Relaxed crystal structures

Rh8Zn (I4/mmm), relaxed in r2SCAN:
{"group": "I4/mmm", "cell": {"a": 8.075, "c": 3.802}, "sites": [["Zn", "2a", 0, 0, 0], ["Rh", "8h", 0.3324, 0.3324, 0], ["Rh", "8i", 0.334, 0, 0]]}
